Relaxed surfaces of YCoC (P42/mmc)

Miller indices refer to the conventional cell with roughly a = 3.6 Å, c = 6.9 Å. A slab's termination, or an adsorbate's site, needn't be the most stable one. Unless it was free, the lattice is the bulk crystal's, which may come from another functional.

A (101) slab (32 C, 32 Co and 32 Y atoms), relaxed in r2SCAN:
96
Lattice="7.2699 0 0 0 15.659 0 0 0 28.1778" pbc="T T F"
Co 5.452 1.257 8.142
Co 1.817 1.346 8.183
Y 0.016 13.905 8.549
Y 3.619 13.905 8.549
Y 3.643 5.951 8.657
Y 7.262 5.951 8.657
C 5.452 15.405 9.146
Co 5.452 3.524 9.225
C 3.64 3.552 9.224
C 7.265 3.552 9.224
C 1.817 7.436 9.229
C 5.452 7.457 9.233
C 0 11.541 9.217
C 3.635 11.541 9.217
C 1.817 15.449 9.159
Co 1.817 3.52 9.289
Co 1.817 11.603 9.276
Co 5.452 11.64 9.333
Y 0.011 9.083 9.922
Y 3.624 9.083 9.922
Y 3.651 1.235 10.222
Y 7.254 1.235 10.222
Co 5.452 14.436 10.774
Co 1.817 14.5 10.784
Co 1.817 6.692 10.917
Co 5.452 6.696 10.913
Y 3.643 4.305 11.715
Y 7.261 4.305 11.715
Y 0.017 12.107 11.651
Y 3.618 12.107 11.651
C 0.001 9.701 12.395
Co 1.817 9.681 12.409
C 3.633 9.701 12.395
Co 5.452 9.704 12.393
C 1.817 13.684 12.404
C 5.452 13.669 12.408
C 1.817 5.836 12.541
C 5.452 5.843 12.54
Co 5.452 1.941 12.601
Co 1.817 1.959 12.58
C 3.64 1.962 12.565
C 7.265 1.962 12.565
Y 0 15.195 13.238
Y 3.635 15.195 13.238
Y 0 7.374 13.331
Y 3.635 7.374 13.331
Co 1.817 12.849 14.032
Co 5.452 12.851 14.039
Co 1.817 4.977 14.137
Co 5.452 4.979 14.145
Y 0 10.455 14.845
Y 3.635 10.455 14.845
Y 0 2.633 14.938
Y 3.635 2.633 14.938
C 0.005 0.208 15.611
Co 1.817 0.229 15.575
C 3.63 0.208 15.611
Co 5.452 0.21 15.596
C 1.817 11.985 15.636
C 5.452 11.992 15.635
C 5.452 4.144 15.772
C 1.817 4.16 15.768
Co 1.817 8.124 15.783
C 3.636 8.127 15.781
Co 5.452 8.147 15.768
C 7.268 8.127 15.781
Y 3.652 5.721 16.525
Y 7.253 5.721 16.525
Y 0.009 13.524 16.462
Y 3.626 13.524 16.462
Co 1.817 11.133 17.264
Co 5.452 11.137 17.26
Co 5.452 3.328 17.392
Co 1.817 3.392 17.402
Y 0.016 0.934 17.954
Y 3.619 0.934 17.954
Y 3.646 8.746 18.254
Y 7.259 8.746 18.254
Co 1.817 6.188 18.843
Co 5.452 6.226 18.9
C 1.817 10.372 18.944
C 5.452 10.392 18.947
Co 5.452 14.308 18.887
C 1.817 2.423 19.03
C 5.452 2.379 19.018
C 0 6.287 18.96
C 3.635 6.287 18.96
C 0.005 14.277 18.952
Co 1.817 14.304 18.951
C 3.63 14.277 18.952
Y 0.008 11.878 19.519
Y 3.627 11.878 19.519
Y 3.65 3.924 19.627
Y 7.254 3.924 19.627
Co 5.452 0.824 19.993
Co 1.817 0.912 20.034

A (101) slab (32 C, 32 Co and 32 Y atoms), relaxed in r2SCAN with the first 40 atoms held:
96
Lattice="7.2699 0 0 0 15.659 0 0 0 27.373" pbc="T T F"
C 0 3.611 11.674
Co 1.817 3.611 11.674
C 3.635 3.611 11.674
Co 5.452 3.611 11.674
C 1.817 7.525 11.674
C 5.452 7.525 11.674
C 0 11.44 11.674
Co 1.817 11.44 11.674
C 3.635 11.44 11.674
Co 5.452 11.44 11.674
C 1.817 15.355 11.674
C 5.452 15.355 11.674
Y 0 1.231 12.479
Y 3.635 1.231 12.479
Y 0 9.061 12.479
Y 3.635 9.061 12.479
Co 1.817 6.682 13.284
Co 5.452 6.682 13.284
Co 1.817 14.511 13.284
Co 5.452 14.511 13.284
Y 0 4.302 14.089
Y 3.635 4.302 14.089
Y 0 12.132 14.089
Y 3.635 12.132 14.089
C 0 1.923 14.894
Co 1.817 1.923 14.894
C 3.635 1.923 14.894
Co 5.452 1.923 14.894
C 1.817 5.838 14.894
C 5.452 5.838 14.894
C 0 9.753 14.894
Co 1.817 9.753 14.894
C 3.635 9.753 14.894
Co 5.452 9.753 14.894
C 1.817 13.667 14.894
C 5.452 13.667 14.894
Y 0 7.373 15.699
Y 3.635 7.373 15.699
Y 0 15.203 15.699
Y 3.635 15.203 15.699
Y 3.639 7.745 7.826
Y 7.266 7.745 7.826
Y 0.004 15.575 7.826
Y 3.631 15.575 7.826
C 1.817 1.372 8.414
C 5.452 1.371 8.421
C 1.817 9.2 8.421
C 5.452 9.201 8.414
C 3.64 5.383 8.473
C 7.265 5.383 8.473
C 0.005 13.212 8.473
C 3.63 13.212 8.473
Co 1.817 5.368 8.56
Co 5.452 5.454 8.58
Co 5.452 13.198 8.56
Co 1.817 13.283 8.58
Y 3.637 2.965 9.191
Y 7.267 2.965 9.191
Y 0.002 10.794 9.191
Y 3.633 10.794 9.191
Co 1.817 0.558 10.077
Co 5.452 0.558 10.069
Co 1.817 8.388 10.069
Co 5.452 8.388 10.077
Y 0.001 5.99 10.907
Y 3.634 5.99 10.907
Y 3.636 13.82 10.907
Y 7.269 13.82 10.907
Co 1.817 5.036 16.541
Co 5.452 5.072 16.546
Co 1.817 12.902 16.546
Co 5.452 12.865 16.541
Y 3.654 2.633 17.223
Y 7.251 2.633 17.223
Y 0.019 10.462 17.223
Y 3.616 10.462 17.223
C 3.643 0.302 18.198
Co 5.452 0.311 18.17
C 7.262 0.302 18.198
Co 1.817 0.356 18.161
C 1.817 4.143 18.205
C 5.452 4.242 18.232
C 0.008 8.132 18.198
Co 1.817 8.14 18.171
C 3.627 8.132 18.198
Co 5.452 8.185 18.16
C 5.452 11.973 18.205
C 1.817 12.071 18.232
Y 0.008 5.72 18.788
Y 3.627 5.72 18.788
Y 3.643 13.549 18.788
Y 7.262 13.549 18.788
Co 1.817 2.614 19.231
Co 5.452 10.443 19.23
Co 5.452 2.788 19.291
Co 1.817 10.618 19.292

A (102) slab (24 C, 24 Co and 24 Y atoms), relaxed in r2SCAN:
72
Lattice="7.2699 0 0 0 10.0469 0 0 0 30.3535" pbc="T T F"
C 1.817 2.483 8.095
Y 0.038 3.738 8.875
Y 3.597 3.738 8.875
Y 0.021 8.679 8.903
Y 3.614 8.679 8.903
Co 1.817 1.042 8.976
C 0.003 6.232 8.968
C 3.632 6.232 8.968
Co 5.452 6.211 9.048
Co 5.452 1.201 9.075
Co 1.817 6.288 9.146
C 5.452 9.766 10.087
C 1.817 9.75 10.177
Co 5.452 3.445 11.303
Y 0.025 0.986 11.395
Y 3.61 0.986 11.395
C 0.001 3.501 11.368
Co 1.817 3.511 11.377
C 3.634 3.501 11.368
Co 1.817 8.422 11.408
Co 5.452 8.479 11.391
Y 3.646 6.01 11.453
Y 7.259 6.01 11.453
C 1.817 7.179 12.733
C 5.452 7.222 12.706
Co 1.817 0.849 13.899
C 0.003 0.862 13.905
C 3.632 0.862 13.905
Co 5.452 0.878 13.894
Y 0.004 3.378 13.897
Y 3.631 3.378 13.897
Y 0 8.396 13.943
Y 3.635 8.396 13.943
Co 1.817 5.888 13.983
Co 5.452 5.911 13.96
C 1.817 4.543 15.195
C 5.452 4.566 15.166
Y 0 0.713 16.417
Y 3.635 0.713 16.417
Co 1.817 3.197 16.4
Co 5.452 3.221 16.378
Y 3.639 5.731 16.463
Y 7.266 5.731 16.463
Co 1.817 8.232 16.465
C 3.638 8.247 16.455
C 7.267 8.247 16.455
Co 5.452 8.26 16.461
C 5.452 1.929 17.628
C 1.817 1.887 17.654
Y 0.011 3.099 18.907
Y 3.624 3.099 18.907
Co 1.817 0.63 18.969
Co 5.452 0.686 18.953
C 3.636 5.608 18.993
Co 5.452 5.598 18.984
C 7.269 5.608 18.993
Y 3.66 8.123 18.965
Y 7.245 8.123 18.965
Co 1.817 5.664 19.057
C 5.452 9.405 20.183
C 1.817 9.39 20.274
Co 5.452 2.821 21.214
Co 1.817 2.898 21.312
Co 1.817 7.908 21.286
C 3.637 2.877 21.392
C 7.267 2.877 21.392
Co 5.452 8.063 21.383
Y 3.656 0.43 21.457
Y 7.249 0.43 21.457
Y 3.673 5.371 21.485
Y 7.232 5.371 21.485
C 5.452 6.624 22.266

A (001) slab (16 C, 16 Co and 16 Y atoms), relaxed in r2SCAN:
48
Lattice="7.2699 0 0 0 7.2699 0 0 0 29.1692" pbc="T T F"
Y 3.635 0 7.904
Y 0 3.635 7.904
C 1.882 0 9.414
C 5.388 0 9.414
Co 1.817 1.817 9.382
Co 5.452 1.817 9.405
C 1.753 3.635 9.414
C 5.517 3.635 9.414
Co 1.817 5.452 9.405
Co 5.452 5.452 9.382
Y 0 0 10.998
Y 3.635 3.635 10.998
Y 3.635 0 11.195
Y 0 3.635 11.195
C 0.003 1.798 12.845
C 3.632 1.837 12.845
C 3.638 5.433 12.845
C 7.267 5.472 12.845
Co 1.817 1.817 12.856
Co 5.452 1.817 12.878
Co 1.817 5.452 12.878
Co 5.452 5.452 12.856
Y 0 0 14.559
Y 3.635 0 14.61
Y 0 3.635 14.61
Y 3.635 3.635 14.559
C 1.837 0.003 16.324
Co 1.817 1.817 16.313
Co 5.452 1.817 16.291
C 1.798 3.632 16.324
C 5.472 3.638 16.324
Co 1.817 5.452 16.291
Co 5.452 5.452 16.313
C 5.433 7.267 16.324
Y 0 0 17.974
Y 3.635 3.635 17.974
Y 3.635 0 18.171
Y 0 3.635 18.171
C 0 1.753 19.755
Co 1.817 1.817 19.787
Co 5.452 1.817 19.764
C 3.635 1.882 19.755
C 3.635 5.388 19.755
C 0 5.517 19.755
Co 1.817 5.452 19.764
Co 5.452 5.452 19.787
Y 0 0 21.265
Y 3.635 3.635 21.265

A (100) slab (32 C, 32 Co and 32 Y atoms, net moment 2.7 μB), relaxed in r2SCAN with the first 48 atoms held:
96
Lattice="6.9346 0 0 0 14.5398 0 0 0 28.0223" pbc="T T F"
C 0 0 11.285
Co 0 1.817 11.285
Co 3.467 1.817 11.285
C 0 3.635 11.285
Co 0 5.452 11.285
Co 3.467 5.452 11.285
C 0 7.27 11.285
Co 0 9.087 11.285
Co 3.467 9.087 11.285
C 0 10.905 11.285
Co 0 12.722 11.285
Co 3.467 12.722 11.285
Y 1.734 0 13.102
Y 5.201 0 13.102
C 3.467 1.817 13.102
Y 1.734 3.635 13.102
Y 5.201 3.635 13.102
C 3.467 5.452 13.102
Y 1.734 7.27 13.102
Y 5.201 7.27 13.102
C 3.467 9.087 13.102
Y 1.734 10.905 13.102
Y 5.201 10.905 13.102
C 3.467 12.722 13.102
C 0 0 14.92
Co 0 1.817 14.92
Co 3.467 1.817 14.92
C 0 3.635 14.92
Co 0 5.452 14.92
Co 3.467 5.452 14.92
C 0 7.27 14.92
Co 0 9.087 14.92
Co 3.467 9.087 14.92
C 0 10.905 14.92
Co 0 12.722 14.92
Co 3.467 12.722 14.92
Y 1.734 0 16.737
Y 5.201 0 16.737
C 3.467 1.817 16.737
Y 1.734 3.635 16.737
Y 5.201 3.635 16.737
C 3.467 5.452 16.737
Y 1.734 7.27 16.737
Y 5.201 7.27 16.737
C 3.467 9.087 16.737
Y 1.734 10.905 16.737
Y 5.201 10.905 16.737
C 3.467 12.722 16.737
C 1.162 0.003 7.478
C 5.773 7.273 7.478
Co 6.529 5.389 7.617
Co 0.405 12.659 7.617
Co 0.387 1.796 7.68
C 6.934 3.598 7.668
Co 6.547 9.066 7.68
C 0.001 10.868 7.668
Co 2.826 1.224 7.786
Co 4.264 6.058 7.839
Co 4.108 8.493 7.786
Co 2.671 13.328 7.839
Y 5.244 0.001 9.376
C 3.51 1.804 9.403
Y 5.209 3.612 9.428
Y 1.745 3.666 9.422
C 3.433 5.466 9.412
Y 1.691 7.27 9.376
C 3.424 9.074 9.403
Y 1.726 10.882 9.428
Y 5.19 10.936 9.422
C 3.501 12.736 9.412
Y 1.803 0.032 9.859
Y 5.132 7.301 9.859
C 0 0.001 18.619
Co -0.001 1.818 18.618
Co 3.467 1.819 18.55
C -0.001 3.635 18.619
Co 0 5.453 18.619
Co 3.467 5.452 18.56
C 0 7.27 18.619
Co 0.001 9.088 18.618
Co 3.467 9.089 18.55
C 0.001 10.905 18.619
Co 0 12.723 18.619
Co 3.468 12.721 18.56
Y 1.823 0.007 20.304
Y 5.111 0.008 20.304
Y 1.823 3.628 20.304
Y 5.111 3.629 20.304
Y 1.823 7.277 20.304
Y 5.111 7.277 20.304
Y 1.823 10.899 20.304
Y 5.112 10.898 20.304
C 3.467 1.818 20.398
C 3.467 5.453 20.409
C 3.468 9.088 20.398
C 3.467 12.723 20.409
